Relaxed structures: P-3m1 TiSe2(0001) on Pm-3m NbIr3(111)

7 cells of TiSe2(0001) on 3 of NbIr3(111), with [5-4-10] along [1-21]; the film is strained by +1.5% and +1.5% in the plane and −0.7% along its normal. The learned potential PET-MAD placed the film on the substrate, for up to three pairs of terminations. DFT then relaxed up to 6 Å on each side of the interface, with the rest of the substrate held and the rest of the film rigid, and the same atoms of each slab alone.

The interface (54 Ir, 18 Nb, 28 Se and 14 Ti atoms), relaxed in r2SCAN+rVV10:
114
Lattice="0 9.523 0 -8.2472 -4.7615 0 0 0 35.84" pbc="T T F"
Ir -8.245 -3.14 6.726
Ir -6.904 -0.815 6.725
Ir -4.094 -0.815 6.727
Nb -8.245 1.585 6.707
Ir -5.496 1.622 6.726
Nb -2.747 1.585 6.707
Ir -6.843 3.947 6.727
Ir -4.155 3.946 6.725
Ir -1.345 3.947 6.727
Nb -5.496 6.347 6.707
Ir -2.747 6.383 6.726
Ir -1.406 8.708 6.725
Ir -6.871 -3.966 8.9
Ir -5.499 -1.591 8.899
Nb -2.753 -1.585 8.851
Ir -6.877 0.794 8.898
Ir -4.122 0.796 8.9
Ir -1.379 0.794 8.898
Nb -5.502 3.176 8.851
Ir -2.75 3.171 8.899
Nb -0.004 3.176 8.851
Ir -4.128 5.555 8.898
Ir -1.372 5.558 8.9
Ir -0.001 7.932 8.899
Ir -6.873 -2.381 11.153
Ir -4.124 -2.381 11.153
Nb -5.498 0 11.153
Ir -2.749 0 11.153
Nb 0 0 11.153
Ir -6.873 2.381 11.153
Ir -4.124 2.381 11.153
Ir -1.375 2.381 11.153
Ir -5.498 4.761 11.153
Nb -2.749 4.761 11.153
Ir 0 4.761 11.153
Ir -1.375 7.142 11.153
Nb -2.754 1.585 13.347
Nb -5.499 -3.174 13.351
Ir -6.876 -0.79 13.397
Ir -4.129 -0.799 13.404
Ir -5.495 1.583 13.397
Ir -0.005 1.585 13.396
Ir -6.874 3.966 13.396
Ir -4.123 3.966 13.388
Ir -1.378 3.97 13.389
Ir -2.755 6.345 13.39
Nb -0.003 6.347 13.353
Ir -1.379 8.726 13.396
Ir -4.148 0.781 15.646
Ir -1.364 0.773 15.642
Ir -2.748 3.186 15.644
Ir -6.897 5.534 15.64
Ir -4.117 5.54 15.64
Ir -0.014 7.942 15.639
Ir -5.516 -1.57 15.654
Nb -2.761 -1.592 15.697
Ir -6.855 0.794 15.661
Nb -5.505 3.179 15.684
Nb -0.01 3.18 15.682
Ir -1.392 5.554 15.652
Ir -6.906 -2.377 17.781
Ir -4.182 -2.404 17.827
Ir -8.241 0.032 17.827
Ir -2.772 -0.006 17.803
Nb -0.02 -0.005 17.828
Ir -6.845 2.392 17.821
Ir -4.109 2.362 17.797
Ir -1.374 2.383 17.802
Ir -5.492 4.736 17.814
Nb -2.743 4.749 17.83
Ir -1.393 7.141 17.849
Nb -5.517 -0.012 17.909
Se -6.194 3.717 20.033
Se -3.931 1.017 20.074
Se -0.388 1.806 20.062
Se -4.91 -2.353 20.221
Se -7.496 0.259 20.218
Se -1.526 7.666 20.24
Se -2.701 4.454 20.432
Ti -6.596 -3.711 21.62
Ti -1.91 0.258 21.618
Ti -5.453 -0.326 21.703
Ti -7.824 2.336 21.758
Ti -4.256 3.012 21.806
Ti -0.719 3.725 21.896
Ti -3.116 6.483 21.935
Se -8.186 4.442 23.09
Se -6.977 -1.772 23.202
Se -3.48 -0.95 23.233
Se -5.853 1.683 23.211
Se -2.314 2.283 23.203
Se -4.761 5.062 23.224
Se -1.077 5.784 23.306
Se -5.066 -2.403 26.238
Se -7.422 0.318 26.238
Se -3.887 0.998 26.238
Se -0.353 1.678 26.238
Se -6.244 3.719 26.238
Se -2.709 4.399 26.238
Se -1.531 7.8 26.238
Ti -6.622 -3.765 27.739
Ti -5.444 -0.364 27.739
Ti -1.91 0.316 27.739
Ti -7.801 2.357 27.739
Ti -4.266 3.037 27.739
Ti -0.732 3.717 27.739
Ti -3.088 6.438 27.739
Se -7.027 -1.725 29.237
Se -3.493 -1.045 29.237
Se -5.849 1.676 29.237
Se -2.314 2.356 29.237
Se -8.205 4.397 29.237
Se -4.671 5.077 29.237
Se -1.136 5.757 29.237

The strained slab of P-3m1 TiSe2(0001) alone (28 Se and 14 Ti atoms), relaxed in r2SCAN+rVV10:
42
Lattice="0 9.523 0 -8.2472 -4.7615 0 0 0 22.4" pbc="T T F"
Se -5.067 -2.451 6.612
Se -7.423 0.27 6.612
Se -3.889 0.95 6.612
Se -0.354 1.63 6.612
Se -6.245 3.671 6.612
Se -2.711 4.351 6.612
Se -1.532 7.752 6.612
Ti -6.649 -3.81 8.114
Ti -5.47 -0.409 8.112
Ti -1.936 0.271 8.113
Ti -7.827 2.312 8.113
Ti -4.293 2.992 8.114
Ti -0.758 3.672 8.113
Ti -3.114 6.393 8.113
Se -7.026 -1.771 9.61
Se -3.492 -1.091 9.61
Se -5.848 1.63 9.61
Se -2.314 2.31 9.61
Se -8.205 4.351 9.61
Se -4.67 5.031 9.61
Se -1.135 5.711 9.61
Se -5.066 -2.451 12.668
Se -7.422 0.27 12.668
Se -3.887 0.95 12.668
Se -0.353 1.63 12.668
Se -6.244 3.671 12.668
Se -2.709 4.351 12.668
Se -1.531 7.752 12.668
Ti -6.622 -3.813 14.169
Ti -5.444 -0.412 14.169
Ti -1.91 0.268 14.169
Ti -7.801 2.309 14.169
Ti -4.266 2.989 14.169
Ti -0.732 3.669 14.169
Ti -3.088 6.39 14.169
Se -7.027 -1.773 15.666
Se -3.493 -1.093 15.666
Se -5.849 1.628 15.666
Se -2.314 2.308 15.666
Se -8.205 4.349 15.666
Se -4.671 5.029 15.666
Se -1.136 5.709 15.666
